Relaxed structures: Fm-3m Ir(111) on Pm-3m TmTl(111)

4 cells of Ir(111) on 1 of TmTl(111), with [1-10] along [10-1]; the film is strained by −3.3% and −3.3% in the plane and +1.8% along its normal. The learned potential PET-MAD placed the film on the substrate, for up to three pairs of terminations. DFT then relaxed up to 6 Å on each side of the interface, with the rest of the substrate held and the rest of the film rigid, and the same atoms of each slab alone.

The interface (24 Ir, 6 Tl and 6 Tm atoms), relaxed in r2SCAN+rVV10:
36
Lattice="5.243 0 0 -2.6215 4.5405 0 0 0 38.4" pbc="T T F"
Tl 0.002 3.034 6.724
Tm 2.623 1.516 7.665
Tl 5.239 0 8.573
Tm -0.003 3.026 9.922
Tl 2.622 1.516 10.989
Tm 0 0 12.118
Tl 0 3.027 13.188
Tm 2.62 1.507 14.544
Tl 2.611 4.538 15.213
Tm -0.012 3.023 16.667
Tl 2.609 1.509 17.879
Tm 2.61 4.535 18.232
Ir -0.019 3.025 19.332
Ir 3.895 0.765 20.443
Ir 1.314 0.767 20.456
Ir 2.603 2.999 20.456
Ir 2.607 4.536 22.636
Ir -1.306 2.272 22.651
Ir 1.283 2.273 22.663
Ir -0.01 4.515 22.651
Ir -0.011 1.507 24.908
Ir 2.613 1.505 24.899
Ir -1.323 3.777 24.903
Ir 1.3 3.776 24.908
Ir 1.298 0.75 27.155
Ir 3.919 0.75 27.155
Ir -0.013 3.021 27.155
Ir 2.608 3.021 27.155
Ir 1.301 2.263 29.389
Ir 3.923 2.263 29.389
Ir -0.01 4.533 29.389
Ir 2.612 4.533 29.389
Ir -0.009 1.506 31.602
Ir 2.612 1.506 31.602
Ir -1.32 3.777 31.602
Ir 1.302 3.777 31.602

The slab of Pm-3m TmTl(111) alone (6 Tl and 6 Tm atoms), relaxed in r2SCAN+rVV10:
12
Lattice="5.243 0 0 -2.6215 4.5405 0 0 0 25.6" pbc="T T F"
Tl 0.002 3.034 6.916
Tm 2.623 1.516 7.857
Tl 5.239 0 8.765
Tm -0.003 3.026 10.114
Tl 2.622 1.516 11.182
Tm 0 0 12.311
Tl 0 3.027 13.381
Tm 2.611 1.516 14.49
Tl 5.231 0.001 15.476
Tm -0.021 3.031 16.716
Tl 2.601 1.516 18.085
Tm 5.223 0.002 18.503

The strained slab of Fm-3m Ir(111) alone (24 Ir atoms), relaxed in r2SCAN+rVV10:
24
Lattice="5.243 0 0 -2.6215 4.5405 0 0 0 25.6" pbc="T T F"
Ir 1.287 0.756 7.219
Ir 3.909 0.755 7.218
Ir -0.023 3.026 7.219
Ir 2.598 3.026 7.219
Ir 1.302 2.26 9.432
Ir 3.923 2.26 9.431
Ir -0.009 4.53 9.431
Ir 2.613 4.53 9.432
Ir -0.002 1.5 11.675
Ir 2.619 1.5 11.675
Ir -1.313 3.77 11.674
Ir 1.308 3.77 11.675
Ir 1.297 0.749 13.93
Ir 3.919 0.749 13.93
Ir -0.013 3.02 13.93
Ir 2.608 3.02 13.93
Ir 1.301 2.261 16.165
Ir 3.922 2.261 16.165
Ir -0.01 4.532 16.165
Ir 2.611 4.532 16.165
Ir -0.01 1.505 18.377
Ir 2.612 1.505 18.377
Ir -1.32 3.776 18.377
Ir 1.301 3.776 18.377

The interface (24 Ir, 6 Tl and 6 Tm atoms), relaxed in r2SCAN+rVV10:
36
Lattice="5.243 0 0 -2.6215 4.5405 0 0 0 38.4" pbc="T T F"
Tm 0.002 0.001 6.725
Tl 0.002 3.027 7.248
Tm 2.622 1.512 8.643
Tl 0.001 0.001 9.842
Tm -0.001 3.025 10.854
Tl 2.621 1.514 12.01
Tm 0 0 13.08
Tl -0.006 3.031 14.236
Tm 2.618 1.516 15.168
Tl 0.002 0 16.334
Tl 2.608 1.523 18.074
Tm -0.01 3.034 18.052
Ir 2.611 0.011 20.431
Ir 1.307 2.273 20.432
Ir 3.918 2.275 20.43
Ir 5.234 0.006 20.513
Ir 1.299 0.762 22.718
Ir 3.922 0.764 22.713
Ir -0.01 3.034 22.658
Ir 2.612 3.037 22.718
Ir 2.602 1.526 24.946
Ir -0.019 1.528 24.951
Ir -1.328 3.795 24.955
Ir 1.29 3.794 24.951
Ir 2.609 0.008 27.202
Ir 5.23 0.008 27.202
Ir 1.298 2.278 27.202
Ir 3.92 2.278 27.202
Ir 1.301 0.767 29.436
Ir 3.922 0.767 29.436
Ir -0.01 3.037 29.436
Ir 2.612 3.037 29.436
Ir -0.01 1.524 31.649
Ir 2.611 1.524 31.649
Ir -1.321 3.795 31.649
Ir 1.301 3.795 31.649

The slab of Pm-3m TmTl(111) alone (6 Tl and 6 Tm atoms), relaxed in r2SCAN+rVV10:
12
Lattice="5.243 0 0 -2.6215 4.5405 0 0 0 25.6" pbc="T T F"
Tm 0.002 0.001 6.911
Tl 0.002 3.027 7.434
Tm 2.622 1.512 8.829
Tl 0.001 0.001 10.028
Tm -0.001 3.025 11.04
Tl 2.621 1.514 12.196
Tm 0 0 13.266
Tl 0.001 3.027 14.281
Tm 2.623 1.513 15.363
Tl -2.612 4.536 16.663
Tm 0.007 3.024 17.446
Tl 2.61 1.52 18.544
